Relaxed structures from a DFT study of these cases:
- a Ga dangling bond (backed by three As) with added F near the interface of Al2O3 on In0.5Ga0.5As(110)
- a Ga dangling bond (backed by three As) near the interface of Al2O3 on In0.5Ga0.5As(110)

They can include metastable forms and reference structures, such as a clean host or a free molecule. Learned potentials proposed many of the starting structures, and made any amorphous part.

A periodic cell (Al60As54FGa30H3In24O90), relaxed in r2SCAN:
262
Lattice="11.849 0 0 0 12.4576 0 0.4713 -0.3127 30.4117" pbc="T T T"
As 1.673 4.133 0.131
As 1.643 8.238 0.183
As 7.363 8.269 0.189
As 1.647 12.441 0.308
As 7.817 4.144 0.425
Ga 3.113 6.2 0.482
Ga 9.075 1.901 0.647
Ga 8.896 6.457 0.665
Ga 8.944 10.032 0.735
Ga 2.785 2.102 0.847
Ga 2.748 10.304 0.813
As 7.733 12.282 0.807
H 8.545 12.299 2.086
In 0.245 4.137 2.344
In 0.293 8.227 2.436
In 6.136 4.175 2.502
In 6.072 8.222 2.478
In 0.192 12.367 2.497
As 10.505 2.039 2.623
As 4.474 2.128 2.619
As 4.452 6.173 2.581
As 10.455 6.206 2.554
As 4.42 10.268 2.609
As 10.467 10.251 2.641
In 5.859 12.408 2.706
As 1.755 -0.045 4.627
Ga 9.031 2.031 4.649
As 1.716 4.131 4.57
As 7.692 4.118 4.621
Ga 9.066 6.197 4.636
As 1.763 8.231 4.622
As 7.663 8.252 4.587
As 7.632 -0.045 4.672
Ga 3.089 2.069 4.693
Ga 3.149 6.167 4.661
Ga 3.093 10.32 4.696
Ga 9.024 10.325 4.66
In 0.157 -0.033 6.701
As 10.397 2.031 6.721
In 0.146 4.111 6.671
In 6.099 4.111 6.719
As 4.489 6.175 6.73
As 10.401 6.186 6.724
In 6.089 8.249 6.692
In 0.146 8.261 6.682
As 4.496 10.334 6.726
As 10.403 10.347 6.71
In 6.076 -0.03 6.781
As 4.476 2.048 6.754
As 1.754 -0.033 8.786
As 7.686 -0.029 8.842
Ga 9.054 2.042 8.814
Ga 3.107 2.055 8.828
As 1.731 4.119 8.776
As 7.688 4.112 8.814
Ga 3.104 6.19 8.775
Ga 9.052 6.19 8.812
As 1.74 8.27 8.771
As 7.693 8.265 8.774
Ga 3.114 10.342 8.773
Ga 9.047 10.351 8.778
As 4.492 6.182 10.82
In 6.092 8.25 10.849
As 4.519 10.343 10.803
As 10.398 10.353 10.842
In 6.078 -0.01 10.919
In 12.012 -0.029 10.87
As 10.406 2.048 10.899
As 4.476 2.051 10.912
In 0.17 4.109 10.888
In 6.098 4.114 10.906
As 10.42 6.19 10.897
In 12.011 8.28 10.871
As 1.8 -0.066 12.933
Ga 3.151 6.187 12.877
As 1.801 8.277 12.924
As 7.657 8.252 12.949
Ga 3.196 10.342 12.867
Ga 8.96 10.372 12.854
As 7.638 0.013 13.018
Ga 3.155 2.029 13.023
Ga 9.027 2.057 12.977
As 1.8 4.109 12.954
As 7.658 4.142 13.027
Ga 9.056 6.206 12.978
In 11.876 -0.09 14.854
As 10.302 10.306 14.872
As 4.684 10.43 14.859
As 10.482 2.07 14.997
In 12.078 4.116 15.04
As 4.417 6.182 14.987
As 10.498 6.209 15.028
In 6.058 8.211 15.043
In 12.017 8.373 14.981
In 6.05 4.107 15.14
As 4.483 2.028 15.169
In 6.297 0.059 15.318
Ga 3.059 10.447 16.623
Ga 2.663 6.481 16.704
As 1.625 -0.036 16.932
Ga 8.928 10.266 16.925
Ga 2.834 2.076 17.044
As 7.954 3.838 16.999
Ga 9.053 6.028 17.021
As 7.604 8.06 17.164
As 1.526 8.592 17.184
Ga 9.644 1.755 17.339
As 1.514 4.299 17.321
As 7.845 -0.007 17.446
F 4.388 10.921 18.136
H 7.171 4.023 18.284
O 10.319 9.973 18.289
O 3.567 6.616 18.371
O 10.856 2.827 18.471
O 3.382 1.455 18.907
O 9.98 5.542 18.873
O 10.483 0.491 19.016
O 4.956 4.056 19.15
Al 11.355 4.449 19.128
Al 10.949 11.332 19.22
Al 2.085 0.132 19.315
Al 3.758 5.256 19.436
O 5.153 8.946 19.522
Al 3.838 7.807 19.64
Al 7.011 8.406 19.611
Al 9.708 9.084 19.723
O 8.016 9.844 19.665
O 0.753 11.165 19.738
O 8.737 7.637 19.879
Al 4.799 10.663 19.919
Al 11.168 1.82 19.982
Al 4.014 2.666 20.012
O 6.272 11.57 20.042
O 1.096 1.354 20.29
O 2.741 4.053 20.251
Al 8.983 6.007 20.264
O 3.136 11.307 20.267
O 5.928 2.281 20.382
Al 6.228 3.994 20.398
O 0.686 5.683 20.414
O 2.269 8.352 20.38
O 7.331 5.363 20.541
O 4.474 6.455 20.58
Al 1.862 10.108 20.563
O 11.252 8.517 20.666
Al 8.038 11.174 20.746
Al 6.305 0.665 20.756
O 10.93 3.595 20.762
O 10.033 10.727 20.756
Al 0.759 7.381 20.915
O 8.037 0.506 21.098
O 6.658 7.914 21.378
Al 1.627 4.589 21.514
Al 5.922 6.289 21.628
O 10.652 1.167 21.691
O 3.534 2.137 21.696
Al 1.847 1.769 21.82
O 5.433 4.458 21.931
O 9.799 5.908 21.885
Al 11.139 9.935 21.972
O 4.921 10.19 21.98
O 5.243 0.431 22.076
Al 8.991 1.374 22.237
O 1.142 9.947 22.163
Al 10.18 4.175 22.264
O 7.717 10.452 22.37
O 1.114 3.177 22.547
Al 6.355 9.265 22.478
O 8.72 3.11 22.614
O 2.595 5.418 22.727
O 0.537 7.051 22.718
O 1.396 0.475 22.97
Al 4.81 1.956 23.018
Al 10.596 7.133 23.01
Al 11.449 0.398 23.066
Al 4.734 11.562 23.144
O 5.185 6.553 23.199
O 10.387 8.86 23.177
Al 4.294 5.002 23.349
O 11 11.222 23.298
O 8.901 0.399 23.713
O 11.102 4.362 23.742
Al 1.935 9.645 23.714
O 2.857 8.159 23.818
O 6.426 1.94 23.914
Al 1.935 6.598 23.927
Al 7.912 11.339 23.927
Al 7.57 3.269 24.12
O 4.25 3.398 24.069
O 6.073 8.743 24.137
O 3.183 10.871 24.119
O 4.073 0.707 24.159
O 6.21 11.642 24.162
Al 0.437 2.966 24.325
O 11.149 1.53 24.379
Al 4.496 7.641 24.392
Al 2.335 0.539 24.49
O 10.102 6.698 24.633
Al 10.683 10.017 24.596
O 6.927 4.739 24.651
O 3.558 6.013 24.916
O 0.665 9.659 24.91
O 8.827 10.239 24.95
O 2.036 2.21 24.976
Al 9.461 1.234 25.236
Al 5.942 0.601 25.274
Al 11.206 5.319 25.278
O 8.797 2.884 25.355
O 0.877 6.382 25.402
Al 3.667 2.768 25.599
O 12.064 3.823 25.88
Al 6.527 8.52 25.851
O 2.044 -0.227 26.044
O 7.68 0.427 25.963
O 7.495 7.017 26.049
Al 3.317 11.001 25.951
O 4.798 8.171 26.112
Al 9.244 7.026 26.16
O 4.989 1.781 26.35
Al 6.832 5.308 26.277
O 4.917 11.469 26.307
O 10.744 10.314 26.369
Al 3.756 5.596 26.643
O 2.968 3.974 26.754
O 10.164 5.637 26.772
O 2.504 9.692 26.811
Al 0.632 9.937 26.762
Al 8.952 10.088 26.781
O 10.056 1.379 26.885
O 7.105 9.81 26.909
O 5.352 5.424 27.067
Al 1.16 6.808 27.148
Al 8.958 3.035 27.151
Al 1.3 3.657 27.277
O 9.425 8.362 27.291
O 2.88 6.95 27.439
O 7.711 4.303 27.48
Al 3.72 8.552 27.51
O 12.128 8.269 27.585
Al 7.894 0.325 27.728
Al 5.736 10.724 27.694
Al 1.745 0.302 27.815
O 0.924 1.956 27.822
O 0.716 5.264 27.961
O 0.481 11.444 27.959
O 9.048 11.447 27.987
Al 4.944 1.204 28.095
Al 11.064 1.833 28.235
O 6.259 -0.136 28.314
O 3.373 0.552 28.257
O 8.01 1.979 28.269
O 10.383 3.485 28.309
Al 10.828 5.193 28.356
O 4.713 9.573 28.481
Al 10.644 8.244 28.622
Al 10.703 11.466 28.781
Al 6.93 3.317 28.853
O 5.409 2.566 29.043
O 10.496 6.595 29.357
O 10.685 0.693 29.505
O 10.575 9.802 29.495
H 4.663 5.897 29.755

A periodic cell (Al60As54FGa30H3In24O90), relaxed in r2SCAN:
262
Lattice="11.849 0 0 0 12.4576 0 0.4713 -0.3127 30.4117" pbc="T T T"
As 1.661 4.131 0.144
As 1.627 8.223 0.163
As 7.361 8.262 0.17
As 1.655 12.447 0.29
As 7.813 4.164 0.446
Ga 3.101 6.191 0.481
Ga 9.066 1.922 0.645
Ga 8.903 6.463 0.664
Ga 8.93 10.035 0.725
Ga 2.753 10.287 0.761
As 7.726 12.291 0.79
Ga 2.776 2.105 0.857
H 8.534 12.309 2.071
In 0.225 4.124 2.349
In 0.277 8.215 2.413
In 6.112 4.164 2.498
In 6.057 8.205 2.455
In 0.169 12.352 2.468
As 10.487 2.025 2.626
As 4.461 2.109 2.621
As 4.431 6.161 2.579
As 10.442 6.196 2.557
As 4.4 10.248 2.581
As 10.446 10.236 2.633
In 5.841 12.385 2.684
Ga 9 1.997 4.642
As 1.689 4.099 4.57
As 7.661 4.084 4.615
Ga 9.031 6.165 4.625
As 1.737 8.201 4.597
As 7.629 8.221 4.577
Ga 8.991 10.293 4.649
As 1.722 12.377 4.606
Ga 3.056 2.033 4.682
Ga 3.119 6.136 4.651
Ga 3.065 10.288 4.668
As 7.6 12.379 4.658
In 11.948 8.214 6.638
As 4.43 1.996 6.744
As 10.357 1.98 6.715
In 6.055 4.059 6.703
In 11.949 4.063 6.656
As 4.451 6.126 6.721
As 10.357 6.139 6.71
In 6.047 8.203 6.679
As 4.454 10.288 6.705
As 10.357 10.298 6.702
In 0.115 12.371 6.68
In 6.034 12.379 6.761
As 1.69 8.204 8.72
Ga 3.056 10.278 8.743
Ga 3.04 1.988 8.803
Ga 9.002 1.975 8.801
As 7.637 4.043 8.798
As 1.673 4.055 8.763
Ga 3.053 6.124 8.758
Ga 8.997 6.125 8.79
As 7.639 8.201 8.769
Ga 8.992 10.288 8.768
As 1.69 12.356 8.778
As 7.63 12.365 8.831
As 4.439 6.1 10.801
In 6.034 8.173 10.846
In 11.939 8.2 10.794
As 4.457 10.261 10.773
As 10.325 10.275 10.84
In 5.995 -0.085 10.889
In 11.945 -0.112 10.87
As 4.396 1.973 10.882
As 10.337 1.962 10.895
In 6.028 4.02 10.876
In 11.952 4.027 10.872
As 10.35 6.107 10.873
As 1.739 8.188 12.824
Ga 3.128 10.265 12.83
Ga 8.863 10.305 12.845
As 1.725 4.024 12.94
Ga 3.089 6.096 12.852
Ga 8.936 6.083 12.923
As 1.735 12.308 12.931
As 7.515 -0.088 13.014
Ga 3.087 1.944 12.998
Ga 8.947 1.926 12.969
As 7.573 4.015 13.001
As 7.583 8.159 12.961
In 11.813 8.219 14.738
As 10.234 10.257 14.837
As 4.566 10.316 14.864
As 10.428 1.908 14.972
In 11.956 3.99 14.998
As 4.31 6.086 14.99
As 10.344 6.064 14.956
In 5.945 8.119 15.039
In 11.918 12.248 14.955
As 4.43 1.948 15.134
In 5.969 4.041 15.116
In 6.208 -0.038 15.347
Ga 2.829 9.935 16.494
Ga 2.432 6.272 16.623
Ga 2.802 1.974 17.009
As 7.889 3.785 16.973
Ga 8.994 5.967 17.029
As 1.128 8.299 16.991
Ga 8.971 10.247 16.951
As 1.763 12.202 16.977
As 7.569 8.052 17.156
Ga 9.576 1.732 17.303
As 1.381 4.1 17.261
As 7.808 -0.064 17.477
F 4.14 8.844 17.796
H 7.167 3.875 18.307
O 3.208 6.503 18.3
O 10.385 9.943 18.295
O 10.721 2.783 18.472
O 9.94 5.512 18.849
O 3.371 1.53 18.866
O 10.558 0.408 18.996
O 4.964 4.111 19.101
Al 11.298 4.391 19.133
Al 11.116 11.281 19.198
Al 3.553 7.991 19.276
Al 2.086 0.18 19.377
Al 3.786 5.352 19.407
Al 7.272 8.392 19.578
O 8.114 9.902 19.674
O 0.921 11.05 19.694
Al 9.812 9.126 19.778
O 8.848 7.658 19.914
Al 11.124 1.778 19.966
Al 3.999 2.748 19.969
O 3.858 9.547 20.106
O 2.78 4.143 20.231
O 4.553 6.742 20.236
O 1.938 8.186 20.155
O 6.193 11.533 20.152
O 1.061 1.402 20.272
Al 6.228 4.085 20.348
Al 9.007 6.004 20.267
O 5.952 2.354 20.446
O 0.556 5.562 20.43
O 7.307 5.489 20.484
Al 2.118 10.019 20.531
O 3.077 11.796 20.628
O 10.84 3.542 20.743
Al 4.637 10.962 20.713
Al 6.326 0.707 20.755
O 11.166 8.451 20.791
O 10.153 10.739 20.773
Al 8.105 11.214 20.77
Al 0.648 7.283 20.871
O 8.057 0.542 21.083
O 6.553 8.146 21.218
Al 5.81 6.477 21.445
Al 1.646 4.59 21.502
O 3.564 2.177 21.649
O 10.646 1.152 21.683
Al 1.884 1.736 21.793
O 5.342 4.654 21.79
O 9.797 5.923 21.893
Al 11.253 9.931 22
O 5.306 0.441 22.137
O 1.257 9.93 22.136
Al 9.006 1.426 22.235
Al 10.226 4.203 22.254
O 4.972 10.316 22.36
O 7.763 10.52 22.408
O 1.152 3.171 22.512
Al 6.428 9.324 22.549
O 8.753 3.167 22.612
O 2.605 5.473 22.695
O 0.532 7.03 22.709
O 1.404 0.503 22.984
Al 4.824 2.026 22.965
O 5.133 6.723 23.043
Al 10.607 7.175 23.007
Al 11.468 0.425 23.06
O 10.445 8.9 23.241
Al 4.321 5.105 23.29
O 11.067 11.243 23.315
Al 4.788 11.724 23.442
O 8.942 0.471 23.724
O 11.16 4.386 23.721
Al 1.974 9.723 23.727
O 6.497 2.077 23.864
Al 1.946 6.665 23.885
O 2.884 8.23 23.864
O 4.299 3.475 23.997
Al 7.992 11.406 23.959
Al 7.66 3.4 24.104
O 4.077 0.84 24.17
O 6.214 8.726 24.175
O 3.138 11.02 24.205
Al 0.492 2.994 24.297
O 6.33 11.824 24.313
O 11.184 1.577 24.362
Al 4.538 7.696 24.386
Al 2.34 0.529 24.507
O 6.93 4.827 24.64
O 10.121 6.7 24.63
Al 10.739 10.062 24.629
O 3.664 6.054 24.871
O 0.717 9.715 24.943
O 2.068 2.233 24.957
O 8.882 10.316 24.988
Al 9.543 1.333 25.245
Al 6.22 0.896 25.251
Al 11.256 5.343 25.262
O 8.865 2.991 25.353
O 0.932 6.408 25.385
Al 3.717 2.775 25.515
O 12.11 3.846 25.86
Al 6.58 8.525 25.906
O 7.833 0.604 26.004
O 2.027 -0.163 26.102
O 7.55 7.03 26.099
O 4.844 8.199 26.114
Al 3.263 11.035 26.055
Al 9.3 7.038 26.177
O 5.089 1.835 26.318
Al 6.868 5.342 26.295
O 4.887 11.305 26.337
O 10.784 10.322 26.407
Al 3.813 5.615 26.605
O 3.031 3.988 26.69
O 10.24 5.662 26.78
Al 0.656 9.947 26.807
Al 8.999 10.108 26.814
O 10.147 1.492 26.89
O 2.503 9.696 26.893
O 7.164 9.82 26.951
O 5.393 5.454 27.091
Al 1.213 6.828 27.133
Al 9.027 3.083 27.175
Al 1.365 3.676 27.235
O 9.468 8.376 27.309
O 2.932 6.962 27.409
O 7.751 4.326 27.481
Al 3.769 8.565 27.525
O 12.157 8.267 27.595
Al 5.76 10.706 27.715
Al 7.951 0.371 27.767
Al 1.77 0.342 27.876
O 0.978 2.006 27.857
O 0.79 5.278 27.947
O 0.506 11.467 27.998
O 9.097 11.494 27.993
Al 4.994 1.226 28.065
O 3.429 0.572 28.23
O 6.299 -0.116 28.257
Al 11.12 1.894 28.278
O 8.083 2.021 28.309
O 10.427 3.538 28.364
Al 10.909 5.226 28.367
O 4.772 9.535 28.546
Al 10.683 8.255 28.641
Al 10.738 11.497 28.811
Al 6.969 3.347 28.857
O 5.454 2.582 29.017
O 10.54 6.609 29.378
O 10.71 0.731 29.522
O 10.59 9.82 29.504
H 4.654 5.883 29.757

A periodic cell (Al60As54FGa30H3In24O90), relaxed in HSE06:
262
Lattice="11.849 0 0 0 12.4576 0 0.4713 -0.3127 30.4117" pbc="T T T"
As 1.64 4.112 0.157
As 1.621 8.21 0.193
As 7.358 8.254 0.179
As 1.627 12.417 0.314
As 7.817 4.137 0.438
Ga 3.089 6.17 0.493
Ga 9.074 1.904 0.643
Ga 8.901 6.452 0.661
Ga 8.941 10.024 0.718
Ga 2.729 10.277 0.828
As 7.745 12.275 0.824
Ga 2.746 2.077 0.877
H 8.563 12.287 2.102
In 0.217 4.107 2.363
In 0.27 8.199 2.438
In 6.112 4.141 2.494
In 6.059 8.188 2.464
In 0.162 12.336 2.494
As 10.486 2.009 2.632
As 4.457 2.092 2.624
As 4.439 6.141 2.581
As 10.438 6.179 2.56
As 4.409 10.232 2.615
As 10.446 10.22 2.639
In 5.84 12.373 2.689
Ga 8.994 1.981 4.646
As 1.683 4.083 4.579
As 7.652 4.068 4.614
Ga 9.025 6.15 4.628
As 1.733 8.184 4.615
As 7.619 8.205 4.587
As 1.717 12.362 4.623
Ga 3.055 2.017 4.691
Ga 3.119 6.118 4.656
Ga 3.064 10.273 4.698
Ga 8.983 10.278 4.651
As 7.59 12.365 4.665
As 10.358 1.966 6.718
In 6.051 4.045 6.701
In 11.947 4.049 6.666
As 4.451 6.112 6.727
As 10.358 6.125 6.712
In 6.042 8.189 6.688
In 11.945 8.201 6.653
As 4.455 10.274 6.736
As 10.357 10.284 6.704
In 0.109 12.357 6.69
As 4.431 1.983 6.753
In 6.03 12.366 6.77
As 1.679 8.194 8.737
Ga 3.034 1.974 8.811
Ga 9 1.963 8.806
As 1.662 4.042 8.776
As 7.63 4.031 8.792
Ga 3.043 6.114 8.761
Ga 8.993 6.114 8.79
As 7.631 8.191 8.774
Ga 3.053 10.267 8.777
Ga 8.989 10.277 8.771
As 1.682 12.344 8.785
As 7.623 12.353 8.837
As 4.438 6.097 10.797
In 6.026 8.17 10.847
In 11.936 8.193 10.814
As 4.451 10.255 10.818
As 10.329 10.268 10.841
In 6 -0.097 10.901
As 4.395 1.955 10.888
As 10.34 1.95 10.901
In 6.008 4.01 10.853
In 11.943 4.02 10.886
As 10.348 6.101 10.873
In 11.948 12.335 10.875
Ga 8.867 10.294 12.848
As 1.73 4.025 12.944
Ga 3.09 6.1 12.851
Ga 8.915 6.069 12.911
As 1.725 8.18 12.852
Ga 3.132 10.248 12.894
As 1.73 12.299 12.941
As 7.515 -0.095 13.026
Ga 3.081 1.938 13.005
Ga 8.937 1.941 12.969
As 7.543 4.009 12.97
As 7.57 8.16 12.957
In 11.786 8.159 14.754
As 10.244 10.228 14.838
As 10.319 6.028 14.94
In 11.837 12.276 14.891
As 10.432 1.969 14.966
In 12.007 4.026 15.028
As 4.349 6.096 14.969
As 4.516 10.279 14.979
As 4.432 1.939 15.139
In 5.978 4.027 15.1
In 5.999 8.126 15.076
In 6.187 -0.069 15.347
Ga 2.634 10.017 16.52
Ga 2.557 6.346 16.667
Ga 8.949 10.234 16.94
Ga 2.808 1.979 17.017
As 7.881 3.815 16.958
Ga 8.977 6.009 17.022
As 1.067 8.222 17.018
As 1.636 12.273 16.951
As 7.572 8.061 17.204
Ga 9.544 1.77 17.28
As 1.453 4.167 17.311
As 7.813 -0.058 17.44
H 7.084 3.9 18.24
O 3.532 6.648 18.271
F 3.442 9.417 18.276
O 10.365 9.984 18.3
O 10.739 2.793 18.45
O 9.948 5.529 18.838
O 3.403 1.472 18.894
O 10.499 0.458 19.036
O 4.982 4.111 19.126
Al 11.292 4.401 19.064
Al 11.034 11.332 19.215
Al 2.136 0.132 19.318
Al 3.828 5.376 19.416
Al 3.875 8.019 19.37
Al 7.083 8.474 19.68
O 5.32 9.073 19.681
O 8.1 9.898 19.719
O 0.846 11.172 19.742
Al 9.776 9.121 19.752
O 8.799 7.678 19.866
Al 11.168 1.806 19.952
Al 4.017 2.737 19.974
O 6.31 11.611 20.104
O 2.802 4.151 20.221
O 3.265 11.282 20.246
O 1.12 1.365 20.265
Al 9.008 6.044 20.253
O 5.941 2.345 20.427
Al 6.236 4.067 20.387
O 0.71 5.729 20.433
O 4.586 6.642 20.41
O 2.304 8.358 20.358
Al 4.927 10.63 20.414
O 7.361 5.408 20.52
Al 1.947 10.095 20.537
O 10.949 3.606 20.719
O 11.303 8.55 20.698
Al 6.34 0.724 20.783
O 10.12 10.761 20.778
Al 8.125 11.235 20.783
Al 0.822 7.415 20.911
O 8.073 0.569 21.12
Al 1.673 4.653 21.484
O 6.794 7.96 21.463
Al 5.913 6.396 21.575
O 10.691 1.209 21.689
O 3.554 2.175 21.655
Al 1.864 1.812 21.79
O 5.412 4.583 21.879
O 9.85 5.95 21.865
Al 11.218 9.967 21.989
O 5.26 0.447 22.094
Al 9.042 1.443 22.242
Al 10.249 4.225 22.23
O 1.224 9.994 22.157
O 5.019 10.22 22.175
O 7.781 10.528 22.42
O 1.154 3.231 22.508
O 8.779 3.174 22.614
Al 6.5 9.274 22.59
O 2.624 5.475 22.719
O 0.586 7.113 22.728
O 1.432 0.531 22.96
Al 4.824 2.011 22.982
Al 10.648 7.179 22.999
Al 11.489 0.443 23.061
O 5.168 6.651 23.146
O 10.444 8.907 23.2
Al 4.32 5.075 23.324
O 11.063 11.265 23.311
Al 4.784 11.651 23.278
O 8.963 0.474 23.721
O 11.161 4.411 23.715
Al 1.976 9.702 23.727
O 6.471 2.024 23.876
Al 1.973 6.657 23.92
O 2.899 8.223 23.861
O 4.289 3.455 24.028
Al 7.978 11.428 23.97
Al 7.634 3.346 24.107
O 3.199 10.956 24.145
O 4.106 0.783 24.16
O 6.159 8.752 24.215
O 6.283 11.749 24.222
Al 0.491 3.02 24.291
O 11.201 1.589 24.362
Al 4.537 7.683 24.412
Al 2.366 0.576 24.486
O 10.138 6.726 24.619
Al 10.733 10.067 24.61
O 6.95 4.787 24.654
O 3.612 6.054 24.908
O 0.711 9.721 24.925
O 2.078 2.257 24.95
O 8.884 10.316 24.972
Al 6.064 0.763 25.249
Al 9.537 1.321 25.228
Al 11.255 5.359 25.257
O 8.847 2.956 25.352
O 0.922 6.421 25.396
Al 3.708 2.812 25.558
O 12.11 3.863 25.852
Al 6.564 8.513 25.928
O 7.749 0.525 25.959
Al 3.316 11.047 25.991
O 2.063 -0.166 26.05
O 7.541 7.021 26.088
O 4.832 8.181 26.14
Al 9.29 7.042 26.152
O 5.034 1.827 26.329
Al 6.864 5.324 26.29
O 4.922 11.436 26.324
O 10.785 10.324 26.389
Al 3.795 5.633 26.636
O 3.008 4.006 26.726
O 10.219 5.663 26.756
O 2.525 9.726 26.84
Al 0.664 9.961 26.78
Al 8.996 10.111 26.792
O 10.113 1.448 26.877
O 7.153 9.826 26.94
O 5.383 5.445 27.072
Al 1.197 6.834 27.143
Al 9.001 3.067 27.159
Al 1.339 3.686 27.244
O 9.463 8.38 27.281
O 2.912 6.979 27.437
O 7.74 4.316 27.485
Al 3.749 8.583 27.523
O 12.163 8.288 27.589
Al 7.93 0.358 27.721
Al 5.761 10.736 27.697
Al 1.77 0.344 27.823
O 0.957 1.998 27.822
O 0.761 5.284 27.948
O 0.509 11.481 27.961
O 9.086 11.49 27.971
Al 4.972 1.219 28.073
Al 11.1 1.878 28.247
O 6.294 -0.112 28.284
O 3.402 0.573 28.256
O 8.064 2.002 28.277
O 10.415 3.526 28.32
Al 10.876 5.224 28.343
O 4.756 9.578 28.501
Al 10.674 8.262 28.616
Al 10.732 11.495 28.777
Al 6.964 3.325 28.851
O 5.448 2.574 29.014
O 10.519 6.613 29.347
O 10.702 0.724 29.499
O 10.581 9.824 29.48
H 4.634 5.865 29.754
